Relaxed structures from a DFT study of one H2 molecule in amorphous SiBCN with 8% H (modelled as Si28B24N54C8H10)

They can include metastable forms, forms that only their symmetry keeps from distorting, and reference structures, such as a clean host or a free molecule. Many lattices were held, and may come from another functional. Learned potentials proposed many of the starting structures, and made any amorphous part.

A cell of the film with one added H2 (24 B, 8 C, 12 H, 54 N and 28 Si atoms), relaxed in r2SCAN+rVV10:
126
Lattice="10.8707 -0.2289 -0.0519 -0.2231 10.5665 0.1916 -0.0563 0.1841 11.2328" pbc="T T T"
H 7.139 0.139 0.09
H 8.916 4.259 0.08
N 10.811 0.002 0.344
Si 4.985 7.098 0.448
N 2.236 1.039 0.622
N 3.286 4.318 0.623
H 2.532 3.651 0.725
H 0.839 6.449 0.711
Si 8.482 2.125 0.803
N 9.203 3.669 0.863
H 0.128 6.602 0.89
B 0.851 1.211 0.972
N 6.681 7.356 0.985
N 8.707 8.889 1.065
B 9.36 10.216 1.185
Si 5.678 2.993 1.531
N 3.853 6.819 1.644
N 9.001 0.737 1.714
N 6.965 1.943 1.673
N 4.176 10.138 1.702
Si 3.269 0.834 1.97
N 0.592 2.116 2.039
Si 3.916 5.119 2.044
B 9.308 4.269 2.183
Si 7.085 5.955 2.217
Si 7.573 8.44 2.333
N 4.326 2.185 2.505
C 5.778 4.616 2.465
N 8.682 5.477 2.556
Si 7.627 0.82 2.761
N 6.752 9.797 2.898
B 0.481 3.161 3.029
B 0.636 1.094 3.128
Si 5.05 9.664 3.127
N 10.049 3.539 3.194
Si 3.211 7.167 3.186
H 0.91 7.537 3.28
C 2.057 0.494 3.418
N 2.808 5.4 3.365
N 1.781 8.023 3.502
C 7.358 7.19 3.626
N 4.541 8.177 3.795
N 10.485 0.894 4.082
B 8.512 6.092 4.104
N 5.205 0.223 4.198
Si 4.75 1.834 4.198
N 7.908 1.772 4.195
B 2.32 1.859 4.318
Si 9.507 2.366 4.3
C 1.486 3.154 4.291
B 2.489 4.392 4.441
Si 6.224 4.503 4.427
Si 1.587 9.406 4.485
Si 5.836 7.403 4.629
N 5.22 5.835 4.885
N 9.75 6.618 4.852
N 7.823 4.983 4.98
H 10.405 5.84 4.969
N -0.036 9.482 5.137
B 0.111 0.323 5.265
N 3.396 1.773 5.291
C 5.765 2.891 5.286
H 5.06 10.325 5.299
B 7.1 2.016 5.41
N 3.27 4.501 5.624
B 0.661 2.557 5.682
B 4.037 5.753 5.669
N 10.173 2.826 5.841
Si 10.175 7.904 5.919
N 2.54 9.384 5.926
Si 2.844 0.464 6.287
N 6.09 8.064 6.253
C 0.982 1.116 6.397
Si 4.305 3.458 6.506
B 7.944 5.136 6.451
N 7.756 1.445 6.581
B 7.487 7.696 6.602
N 8.654 8.557 6.706
C 3.696 6.766 6.762
N 0.681 7.565 6.957
Si 2.389 8.012 7.019
Si 9.1 2.532 7.113
B 5.035 7.506 7.074
N 7.643 6.376 7.208
N 8.129 3.956 7.316
H 0.512 6.671 7.425
N 5.226 4.679 7.45
N 3.945 0.224 7.601
B 7.21 1.137 7.878
N 3.548 2.777 7.946
B 4.286 5.732 8.085
Si 0.349 0.744 8.151
Si 6.616 3.974 8.162
Si 8.588 9.252 8.318
N 9.934 1.725 8.485
N 5.189 7.144 8.548
N 8.003 0.149 8.615
Si 4.563 1.522 8.552
C 6.281 2.157 8.636
N 2.944 8.603 8.628
N 10.198 9.599 8.701
B 2.752 10.062 8.689
Si 6.973 6.659 8.804
B 2.944 3.684 8.922
H -0.031 9.044 8.855
N 1.829 0.302 9.057
N 3.39 5.05 9.209
B 8.774 1.234 9.294
B 4.159 8.107 9.26
N 6.956 5.093 9.517
N 7.783 8.075 9.473
N 2.044 2.972 9.791
N 4.185 0.889 10.145
B 6.721 2.43 10.12
Si 2.504 1.356 10.219
N 8.081 1.978 10.38
H 1.508 3.514 10.459
B 5.994 4.774 10.541
B 3.729 5.098 10.624
N 4.445 8.534 10.614
N 5.916 3.395 10.996
N 5.022 5.769 10.955
Si 7.43 8.709 11.067
N 6.366 10.072 11.174
H 0.101 10.285 11.221
Si 4.668 10.159 11.262

A cell of the film with one added H2 (24 B, 8 C, 12 H, 54 N and 28 Si atoms), relaxed in r2SCAN+rVV10:
126
Lattice="10.8707 -0.2289 -0.0519 -0.2231 10.5665 0.1916 -0.0563 0.1841 11.2328" pbc="T T T"
H 7.114 0.124 0.076
H 8.888 4.247 0.072
H 0.613 7.751 0.197
N 10.782 -0.005 0.327
Si 4.963 7.082 0.44
N 2.211 1.018 0.613
N 3.269 4.298 0.615
H 2.517 3.629 0.718
Si 8.457 2.111 0.794
N 9.177 3.656 0.853
B 0.826 1.197 0.96
N 6.659 7.341 0.976
N 8.684 8.876 1.055
B 9.335 10.205 1.173
Si 5.653 2.977 1.52
N 3.834 6.801 1.637
N 8.977 0.723 1.706
N 6.94 1.927 1.662
N 4.151 10.121 1.693
Si 3.243 0.816 1.961
N 0.57 2.1 2.031
Si 3.894 5.101 2.037
B 9.286 4.255 2.174
Si 7.062 5.94 2.208
Si 7.551 8.425 2.323
N 4.301 2.168 2.496
C 5.755 4.599 2.457
N 8.659 5.461 2.549
Si 7.603 0.805 2.752
N 6.728 9.782 2.888
B 0.457 3.143 3.021
B 0.613 1.077 3.119
Si 5.026 9.647 3.118
N 10.026 3.523 3.184
Si 3.188 7.151 3.176
H 0.884 7.516 3.282
C 2.033 0.477 3.41
N 2.784 5.383 3.356
N 1.756 8.006 3.493
C 7.334 7.176 3.616
N 4.516 8.161 3.787
N 10.46 0.878 4.073
B 8.488 6.077 4.095
N 5.181 0.207 4.189
Si 4.726 1.818 4.189
N 7.883 1.757 4.186
B 2.296 1.842 4.31
Si 9.484 2.35 4.291
C 1.462 3.137 4.282
B 2.466 4.375 4.432
Si 6.2 4.487 4.418
Si 1.563 9.389 4.476
Si 5.812 7.387 4.62
N 9.726 6.601 4.843
N 5.196 5.819 4.875
N 7.799 4.968 4.971
H 10.379 5.822 4.963
N -0.06 9.465 5.128
B 0.086 0.307 5.255
N 3.372 1.756 5.283
C 5.741 2.876 5.277
H 5.035 10.308 5.29
B 7.076 2.001 5.401
N 3.246 4.485 5.615
B 0.638 2.541 5.673
B 4.013 5.737 5.66
N 10.149 2.811 5.832
Si 10.151 7.888 5.911
N 2.515 9.367 5.917
N 6.067 8.048 6.244
Si 2.82 0.447 6.278
C 0.958 1.099 6.388
B 7.92 5.12 6.442
Si 4.282 3.443 6.497
N 7.733 1.429 6.572
B 7.464 7.681 6.593
N 8.63 8.541 6.697
C 3.672 6.749 6.754
N 0.657 7.546 6.946
Si 2.364 7.995 7.009
Si 9.076 2.517 7.104
B 5.012 7.49 7.065
N 7.619 6.36 7.199
N 8.106 3.94 7.307
N 5.202 4.664 7.441
H 0.49 6.649 7.408
N 3.921 0.207 7.593
B 7.187 1.121 7.868
N 3.524 2.761 7.937
Si 0.325 0.728 8.142
B 4.262 5.716 8.076
Si 6.592 3.958 8.153
Si 8.565 9.235 8.309
Si 4.539 1.506 8.543
N 9.91 1.709 8.475
N 5.166 7.13 8.539
N 7.98 0.133 8.605
C 6.257 2.141 8.627
N 2.919 8.586 8.619
N 10.175 9.584 8.693
B 2.727 10.045 8.679
Si 6.95 6.643 8.795
B 2.921 3.667 8.914
H -0.054 9.031 8.863
N 1.805 0.286 9.048
N 3.368 5.034 9.201
B 8.75 1.218 9.284
B 4.136 8.09 9.251
N 6.934 5.077 9.508
N 7.76 8.059 9.464
N 2.022 2.955 9.783
N 4.161 0.875 10.138
B 6.697 2.414 10.11
Si 2.48 1.338 10.211
N 8.057 1.962 10.371
H 1.487 3.498 10.451
B 5.971 4.758 10.532
B 3.708 5.081 10.616
N 4.418 8.517 10.607
N 5 5.754 10.945
N 5.893 3.38 10.985
H 1.236 7.973 11.117
Si 7.407 8.694 11.057
N 6.341 10.055 11.163
H 0.071 10.278 11.203
Si 4.642 10.143 11.253

A cell of the film with one added H2 (24 B, 8 C, 12 H, 54 N and 28 Si atoms), relaxed in r2SCAN+rVV10:
126
Lattice="10.8707 -0.2289 -0.0519 -0.2231 10.5665 0.1916 -0.0563 0.1841 11.2328" pbc="T T T"
H 7.153 0.146 0.003
N 10.826 0.01 0.253
Si 5 7.105 0.358
N 2.251 1.047 0.532
N 3.302 4.323 0.532
H 2.551 3.653 0.633
Si 8.498 2.134 0.712
N 9.219 3.678 0.774
B 0.866 1.219 0.882
N 6.695 7.363 0.895
N 8.721 8.897 0.975
B 9.375 10.224 1.093
Si 5.693 3.001 1.44
N 9.016 0.745 1.623
N 6.981 1.952 1.582
N 3.868 6.825 1.553
N 4.19 10.145 1.611
Si 3.284 0.841 1.88
N 0.607 2.123 1.95
Si 3.93 5.125 1.953
B 9.323 4.276 2.094
Si 7.1 5.963 2.127
Si 7.588 8.448 2.243
N 4.341 2.192 2.414
C 5.793 4.624 2.374
N 8.697 5.483 2.469
Si 7.642 0.828 2.669
N 6.766 9.805 2.808
B 0.495 3.167 2.94
B 0.652 1.101 3.038
Si 5.064 9.67 3.036
N 10.064 3.545 3.104
Si 3.226 7.174 3.094
H 0.922 7.539 3.203
C 2.074 0.502 3.329
N 2.822 5.407 3.274
N 1.795 8.03 3.41
C 7.373 7.198 3.536
N 4.556 8.183 3.705
N 10.5 0.9 3.992
B 8.527 6.099 4.014
N 5.216 0.229 4.109
Si 4.766 1.841 4.107
N 7.923 1.777 4.105
B 2.336 1.867 4.23
Si 9.522 2.372 4.21
C 1.501 3.162 4.201
B 2.504 4.399 4.35
Si 6.239 4.51 4.337
Si 1.603 9.413 4.394
Si 5.851 7.409 4.539
N 5.235 5.842 4.794
N 9.765 6.624 4.763
N 7.838 4.99 4.892
H 10.417 5.844 4.886
N -0.021 9.488 5.046
B 0.126 0.33 5.174
N 3.411 1.783 5.203
C 5.781 2.898 5.195
H 5.068 10.33 5.209
B 7.115 2.023 5.319
N 3.285 4.508 5.532
B 0.676 2.564 5.593
B 4.052 5.759 5.578
N 10.188 2.833 5.751
Si 10.19 7.911 5.829
N 2.555 9.392 5.835
Si 2.859 0.471 6.197
N 6.106 8.07 6.163
C 0.997 1.122 6.307
Si 4.317 3.462 6.414
B 7.959 5.143 6.362
N 7.771 1.453 6.491
B 7.502 7.703 6.512
N 8.669 8.564 6.616
C 3.711 6.772 6.671
N 0.696 7.575 6.867
Si 2.404 8.019 6.928
Si 9.115 2.538 7.023
B 5.05 7.512 6.984
N 7.658 6.382 7.119
N 8.147 3.964 7.23
H 0.523 6.688 7.346
N 5.239 4.685 7.359
N 3.96 0.23 7.511
B 7.225 1.145 7.787
N 3.561 2.784 7.856
B 4.299 5.738 7.994
Si 0.364 0.751 8.062
Si 6.629 3.981 8.072
Si 8.602 9.258 8.228
N 9.948 1.731 8.394
N 8.017 0.156 8.524
Si 4.577 1.529 8.462
C 6.295 2.164 8.546
N 5.203 7.151 8.457
N 2.958 8.609 8.538
N 10.212 9.606 8.612
B 2.766 10.068 8.599
Si 6.988 6.666 8.714
B 2.956 3.69 8.831
H -0.017 9.05 8.763
N 1.843 0.308 8.968
H 10.075 5.068 9.047
N 3.403 5.057 9.118
B 8.788 1.241 9.204
B 4.174 8.114 9.17
N 6.971 5.1 9.427
H 10.667 5.331 9.423
N 7.796 8.083 9.382
N 2.057 2.978 9.699
B 6.735 2.437 10.03
N 4.199 0.897 10.056
Si 2.518 1.363 10.129
N 8.096 1.987 10.29
H 1.515 3.52 10.364
B 6.008 4.781 10.45
B 3.743 5.104 10.533
N 4.46 8.542 10.523
N 5.93 3.402 10.905
N 5.036 5.776 10.863
Si 7.445 8.717 10.977
N 6.38 10.08 11.084
H 0.115 10.294 11.129
H 8.88 4.453 11.223
Si 4.682 10.167 11.172

A cell of the film with one added H2 (24 B, 8 C, 12 H, 54 N and 28 Si atoms), relaxed in r2SCAN+rVV10:
126
Lattice="10.8707 -0.2289 -0.0519 -0.2231 10.5665 0.1916 -0.0563 0.1841 11.2328" pbc="T T T"
H 7.13 0.11 0.144
H 8.901 4.231 0.14
H 0.633 7.67 0.161
N 10.802 -0.027 0.403
Si 4.977 7.068 0.509
N 2.227 1.007 0.681
N 3.277 4.289 0.684
H 2.522 3.624 0.786
Si 8.473 2.096 0.862
N 9.193 3.641 0.921
B 0.842 1.181 1.031
N 6.673 7.326 1.044
N 8.698 8.86 1.125
B 9.352 10.187 1.244
Si 5.668 2.964 1.59
N 6.956 1.914 1.731
N 3.848 6.789 1.707
N 8.992 0.708 1.773
N 4.167 10.108 1.761
Si 3.259 0.803 2.029
N 0.584 2.087 2.098
Si 3.907 5.089 2.105
B 9.299 4.24 2.242
Si 7.076 5.926 2.277
Si 7.565 8.411 2.393
C 5.769 4.586 2.525
N 4.317 2.155 2.564
N 8.673 5.447 2.616
Si 7.618 0.791 2.819
N 6.742 9.768 2.957
B 0.471 3.131 3.089
B 0.628 1.064 3.187
Si 3.203 7.138 3.246
Si 5.041 9.634 3.187
N 10.039 3.508 3.252
H 0.899 7.506 3.346
N 2.797 5.37 3.425
C 2.048 0.465 3.478
N 1.771 7.994 3.559
C 7.348 7.161 3.685
N 4.531 8.148 3.857
N 10.475 0.864 4.141
B 8.502 6.063 4.163
N 5.195 0.194 4.258
N 7.897 1.743 4.254
Si 4.741 1.805 4.258
B 2.31 1.83 4.377
Si 9.498 2.336 4.359
C 1.476 3.125 4.35
B 2.48 4.363 4.501
Si 6.214 4.473 4.486
Si 1.578 9.377 4.544
Si 5.827 7.373 4.689
N 5.21 5.806 4.944
N 9.74 6.588 4.913
N 7.813 4.954 5.04
H 10.395 5.81 5.031
N -0.045 9.451 5.196
B 0.101 0.293 5.324
C 5.755 2.862 5.346
N 3.386 1.744 5.351
H 5.049 10.295 5.358
B 7.09 1.987 5.469
B 0.651 2.527 5.741
N 3.26 4.472 5.684
B 4.028 5.724 5.728
N 10.163 2.797 5.9
Si 10.166 7.874 5.98
N 2.53 9.355 5.985
Si 2.834 0.435 6.346
N 6.082 8.034 6.313
C 0.972 1.087 6.456
B 7.935 5.106 6.51
N 7.747 1.416 6.639
Si 4.296 3.43 6.566
B 7.479 7.666 6.662
C 3.687 6.737 6.822
N 8.646 8.527 6.766
N 0.673 7.534 7.015
B 5.027 7.476 7.134
Si 2.38 7.983 7.078
Si 9.09 2.503 7.172
N 7.634 6.346 7.268
N 8.12 3.926 7.376
N 5.217 4.65 7.51
H 0.505 6.638 7.48
N 3.936 0.196 7.658
B 7.201 1.107 7.936
N 3.539 2.749 8.006
B 4.276 5.703 8.145
Si 0.339 0.714 8.21
Si 6.607 3.945 8.222
Si 8.579 9.222 8.379
N 9.924 1.696 8.543
Si 4.554 1.493 8.61
N 5.181 7.115 8.608
N 7.993 0.119 8.673
C 6.271 2.127 8.695
N 2.937 8.575 8.688
B 2.745 10.035 8.748
N 10.189 9.571 8.762
Si 6.965 6.629 8.864
H -0.041 9.019 8.938
B 2.935 3.655 8.982
N 1.819 0.273 9.115
N 3.381 5.021 9.269
B 4.152 8.078 9.32
B 8.764 1.204 9.352
N 7.775 8.045 9.533
N 6.948 5.063 9.577
N 2.036 2.943 9.851
N 4.174 0.856 10.203
B 6.711 2.4 10.179
Si 2.494 1.326 10.278
N 8.071 1.948 10.439
H 1.501 3.486 10.52
B 5.984 4.744 10.601
B 3.72 5.069 10.685
N 4.433 8.503 10.675
N 5.013 5.739 11.014
N 5.905 3.365 11.054
H 1.259 7.898 11.09
Si 7.422 8.679 11.127
N 6.357 10.041 11.232
Si 4.658 10.129 11.322
H 0.094 10.253 11.286

A cell of the film with one added H2 (24 B, 8 C, 12 H, 54 N and 28 Si atoms), relaxed in r2SCAN+rVV10:
126
Lattice="10.9012 0.1096 -0.1954 0.1128 10.5023 0.195 -0.1975 0.1943 11.1791" pbc="T T T"
N 1.053 0.58 0
B 2.425 1.246 0.047
Si 7.827 2.066 0.1
N 7.615 3.769 0.111
N 5.039 3.923 0.119
B 7.394 7.072 0.094
H 8.491 4.273 0.246
N 0.297 7.455 0.251
Si 3.375 3.788 0.493
N 10.82 3.094 0.7
B 9.88 7.258 0.655
B 1.658 7.616 0.802
Si 9.975 1.526 0.934
Si 3.523 9.665 0.89
N 2.731 2.306 1.007
Si 6.361 4.512 1.11
N 7.067 6.065 1.071
N 5.214 9.777 1.15
B 6.138 8.671 1.178
B 1.115 10.52 1.57
N 8.48 1.841 1.746
N 3.174 4.896 1.713
N 10.633 0.199 1.812
B 1.902 5.517 1.915
N 9.57 6.847 2.039
N 1.989 6.985 2.037
B 0.363 3.446 2.187
N 0.71 4.866 2.285
N 6.927 8.282 2.348
C 2.519 10.385 2.317
Si 7.866 6.805 2.394
Si 2.375 1.882 2.6
C 5.705 4.31 2.973
H 6.925 8.969 3.099
B 8.398 1.96 3.163
Si 3.883 4.478 3.169
Si 10.725 6.046 3.15
Si 10.674 0.816 3.419
C 0.616 2.363 3.368
N 3.453 2.763 3.591
Si 2.345 7.09 3.699
N 7.715 5.853 3.78
N 9.021 0.904 4.029
N 7.779 3.022 4.005
B 6.352 5.336 4.013
Si 2.863 9.98 4.059
Si 6.051 2.727 4.216
N 0.702 7.173 4.212
N 3.102 5.619 4.251
N 3.292 8.369 4.279
Si 8.525 4.468 4.463
C 10.305 4.721 4.521
N 1.206 10.391 4.64
N 6.418 0.946 4.735
N 3.845 0.357 4.932
B 7.954 0.493 4.984
B 3.42 2.988 5.041
H 4.009 8.135 4.96
Si 0.56 3.116 5.124
H 9.398 7.038 5.063
B 5.272 0.226 5.382
N 5.948 5.53 5.373
N 4.824 3.309 5.476
B 0.703 9.634 5.601
N 2.196 3.531 5.694
B 0.533 7.275 5.69
H 3.29 0.257 5.8
Si 2.596 5.236 5.907
N 9.998 6.869 5.886
B 4.966 4.664 5.994
B 9.912 5.344 5.995
N 8.287 4.907 6.231
N 1.628 6.573 6.389
N 7.66 7.807 6.477
C 8.541 10.273 6.529
N 0.022 2.03 6.551
Si 7.068 6.189 6.554
C 0.246 8.811 6.594
Si 9.396 8.31 6.842
N 5.546 9.922 6.808
N 4.012 5.28 6.894
Si 9.593 1.09 7.02
B 8.881 3.864 7.169
Si 7.136 9.309 7.244
H 7.501 2.252 7.339
C 10.313 4.448 7.26
N 8.491 2.49 7.39
H 2.496 0.769 7.814
B 0.068 2.95 7.76
B 1.583 6.62 7.793
N 2.71 10.255 7.928
H 3.863 2.907 8.087
N 6.241 5.936 8.07
Si 1.093 9.467 8.124
Si 4.366 9.651 8.104
Si 4.552 6.301 8.185
N 1.596 5.281 8.355
N 4.164 7.993 8.408
B 0.156 5.018 8.542
N 10.734 10.733 8.489
H 4.085 2.445 8.634
N 9.553 7.873 8.578
H 6.814 6.227 8.862
C 1.394 7.756 8.857
N 7.307 8.836 8.942
N 0.167 2.664 9.232
B 2.428 5.134 9.488
B 8.475 8.147 9.457
N 5.276 10.099 9.504
N 3.606 5.985 9.615
Si 10.59 1.23 9.685
N 10.552 5.472 9.683
Si 3.018 7.653 9.729
Si -0.073 7.127 9.783
B 6.231 9.054 9.835
H 5.051 4.302 10.319
N 2.003 4.277 10.514
N 9.07 1.459 10.572
Si 0.296 3.888 10.552
Si 4.963 0.51 10.71
N 3.272 0.71 10.673
N 6.088 1.735 10.885
N 8.546 7.597 10.858
H 5.519 2.607 11.049
N 6.173 8.252 11.039
N 2.641 8.455 11.265

A cell of the film with one added H2 (24 B, 8 C, 12 H, 54 N and 28 Si atoms), relaxed in r2SCAN+rVV10:
126
Lattice="10.9012 0.1096 -0.1954 0.1128 10.5023 0.195 -0.1975 0.1943 11.1791" pbc="T T T"
N 1.08 0.585 -0.001
B 2.45 1.252 0.046
Si 7.853 2.071 0.1
N 7.642 3.774 0.114
N 5.065 3.929 0.119
B 7.419 7.076 0.094
H 8.518 4.278 0.249
N 0.324 7.46 0.251
Si 3.401 3.794 0.493
N 10.846 3.098 0.699
B 9.906 7.262 0.655
B 1.684 7.622 0.801
Si 10.001 1.531 0.933
Si 3.55 9.67 0.889
N 2.757 2.312 1.006
Si 6.387 4.517 1.111
N 7.092 6.071 1.071
N 5.241 9.784 1.148
B 6.165 8.677 1.176
B 1.142 10.525 1.569
N 8.506 1.845 1.746
N 3.201 4.901 1.713
N 10.66 0.204 1.812
B 1.928 5.522 1.914
N 9.596 6.853 2.038
N 2.015 6.99 2.036
B 0.389 3.451 2.186
N 0.736 4.871 2.284
N 6.954 8.289 2.347
C 2.546 10.392 2.316
Si 7.892 6.811 2.393
Si 2.401 1.887 2.599
C 5.731 4.315 2.974
Si 10.751 6.051 3.149
H 6.954 8.977 3.096
B 8.425 1.965 3.162
Si 3.909 4.483 3.169
Si 10.701 0.821 3.418
C 0.642 2.368 3.367
N 3.479 2.769 3.591
Si 2.372 7.095 3.698
N 7.74 5.858 3.78
N 9.047 0.909 4.028
N 7.805 3.027 4.004
B 6.378 5.34 4.013
Si 2.89 9.986 4.058
Si 6.078 2.732 4.216
N 0.729 7.178 4.211
N 3.129 5.624 4.251
N 3.318 8.374 4.277
Si 8.551 4.473 4.462
C 10.331 4.726 4.52
N 1.232 10.396 4.639
N 6.445 0.951 4.734
N 3.872 0.361 4.931
B 7.981 0.497 4.984
B 3.445 2.993 5.04
H 4.037 8.141 4.958
Si 0.586 3.121 5.123
H 9.425 7.043 5.062
B 5.299 0.231 5.38
N 5.973 5.534 5.374
N 4.85 3.312 5.476
B 0.729 9.638 5.6
N 2.221 3.536 5.692
B 0.56 7.279 5.69
H 3.318 0.258 5.799
Si 2.623 5.24 5.908
N 10.024 6.873 5.885
B 4.993 4.667 5.995
B 9.938 5.349 5.994
N 8.314 4.912 6.231
N 1.655 6.578 6.388
N 7.686 7.811 6.477
C 8.568 10.277 6.528
N 0.049 2.034 6.55
Si 7.094 6.194 6.554
C 0.272 8.816 6.593
Si 9.422 8.315 6.842
N 5.572 9.928 6.806
N 4.038 5.284 6.895
Si 9.62 1.095 7.019
B 8.908 3.868 7.168
Si 7.162 9.315 7.244
H 7.527 2.256 7.338
C 10.339 4.452 7.259
N 8.517 2.495 7.387
H 2.521 0.773 7.803
B 0.095 2.954 7.759
B 1.609 6.625 7.792
N 2.736 10.259 7.925
H 3.916 2.859 8.083
N 6.268 5.941 8.071
Si 1.12 9.472 8.123
Si 4.392 9.656 8.102
Si 4.578 6.306 8.185
N 1.622 5.286 8.354
N 4.19 7.998 8.406
B 0.182 5.023 8.541
N 10.76 10.738 8.488
N 9.579 7.878 8.577
H 3.885 2.417 8.688
H 6.84 6.231 8.863
C 1.421 7.761 8.857
N 7.333 8.841 8.941
N 0.194 2.669 9.231
B 2.454 5.14 9.488
B 8.501 8.153 9.457
N 5.301 10.103 9.502
N 3.632 5.99 9.614
Si 10.615 1.234 9.684
N 10.576 5.477 9.681
Si 3.044 7.659 9.729
Si -0.046 7.131 9.782
B 6.257 9.058 9.834
H 5.076 4.312 10.319
N 2.028 4.284 10.515
N 9.095 1.464 10.571
Si 0.321 3.893 10.551
Si 4.99 0.516 10.707
N 3.299 0.717 10.672
N 6.114 1.741 10.883
N 8.572 7.602 10.858
H 5.546 2.613 11.043
N 6.199 8.257 11.038
N 2.667 8.461 11.264

A cell of the film with one added H2 (24 B, 8 C, 12 H, 54 N and 28 Si atoms), relaxed in r2SCAN+rVV10:
126
Lattice="10.9012 0.1096 -0.1954 0.1128 10.5023 0.195 -0.1975 0.1943 11.1791" pbc="T T T"
N 1.051 0.577 0.005
B 2.423 1.245 0.048
Si 7.826 2.064 0.103
N 7.615 3.767 0.112
N 5.039 3.921 0.118
B 7.39 7.067 0.088
H 8.492 4.269 0.25
N 0.297 7.45 0.251
Si 3.376 3.783 0.492
B 9.879 7.243 0.649
N 10.824 3.09 0.7
B 1.657 7.614 0.802
Si 9.974 1.526 0.938
Si 3.521 9.665 0.885
N 2.733 2.303 1.009
Si 6.36 4.51 1.11
N 7.062 6.063 1.066
N 5.212 9.775 1.138
B 6.131 8.664 1.164
B 1.113 10.519 1.576
N 3.174 4.894 1.71
N 10.631 0.2 1.82
N 8.481 1.846 1.751
B 1.903 5.516 1.913
N 9.568 6.822 2.026
N 1.99 6.983 2.037
B 0.369 3.441 2.186
N 0.714 4.861 2.284
N 6.915 8.275 2.334
C 2.519 10.384 2.318
Si 7.862 6.801 2.389
Si 2.38 1.879 2.603
C 5.701 4.318 2.973
Si 10.723 6.032 3.149
H 6.912 8.966 3.08
B 8.401 1.981 3.168
Si 3.882 4.48 3.168
Si 10.676 0.827 3.425
C 0.626 2.363 3.368
N 3.459 2.763 3.594
Si 2.343 7.084 3.7
H 9.444 8.633 3.667
N 7.713 5.859 3.783
N 9.031 0.948 4.047
N 7.766 3.036 4.003
B 6.35 5.34 4.016
Si 2.862 9.977 4.059
Si 6.043 2.734 4.214
N 0.699 7.16 4.21
H 8.948 8.854 4.184
N 3.104 5.616 4.253
N 3.286 8.365 4.281
Si 8.52 4.473 4.468
C 10.302 4.713 4.522
N 1.204 10.388 4.641
N 6.417 0.955 4.732
N 3.846 0.353 4.928
B 7.954 0.522 4.991
B 3.421 2.989 5.044
H 4.003 8.132 4.963
Si 0.562 3.113 5.126
H 9.404 7.026 5.075
B 5.275 0.227 5.377
N 5.949 5.528 5.379
N 4.824 3.308 5.481
B 0.698 9.63 5.6
N 2.196 3.531 5.694
B 0.535 7.266 5.69
H 3.293 0.248 5.797
Si 2.601 5.233 5.912
N 10.006 6.855 5.895
B 4.969 4.66 6.002
B 9.916 5.335 5.999
N 8.289 4.907 6.236
N 1.637 6.576 6.388
N 7.667 7.807 6.48
C 8.538 10.286 6.525
N 0.027 2.026 6.555
Si 7.07 6.19 6.558
C 0.241 8.809 6.595
Si 9.402 8.296 6.847
N 5.549 9.919 6.8
N 4.015 5.277 6.9
Si 9.595 1.09 7.021
B 8.883 3.862 7.173
Si 7.143 9.315 7.241
H 7.504 2.25 7.341
C 10.316 4.441 7.264
N 8.493 2.49 7.395
H 2.495 0.768 7.801
B 0.071 2.944 7.764
B 1.587 6.623 7.791
N 2.712 10.254 7.92
N 6.244 5.941 8.075
Si 1.093 9.466 8.123
Si 4.368 9.648 8.097
Si 4.554 6.301 8.187
N 1.597 5.284 8.354
N 4.164 7.993 8.406
B 0.16 5.017 8.542
N 10.733 10.729 8.491
N 9.555 7.868 8.58
H 6.816 6.237 8.865
C 1.396 7.757 8.857
N 7.314 8.843 8.939
N 0.166 2.658 9.234
B 2.432 5.131 9.484
B 8.476 8.147 9.457
N 5.277 10.1 9.495
N 3.607 5.986 9.617
Si 10.587 1.224 9.689
N 10.558 5.468 9.685
Si 3.019 7.654 9.729
Si -0.068 7.123 9.782
B 6.232 9.054 9.827
H 5.049 4.313 10.32
N 2.011 4.263 10.504
N 9.068 1.454 10.577
Si 0.3 3.882 10.551
Si 4.96 0.512 10.701
N 3.269 0.713 10.666
N 6.087 1.734 10.882
N 8.544 7.594 10.856
H 5.519 2.607 11.042
N 6.168 8.246 11.026
N 2.639 8.455 11.264
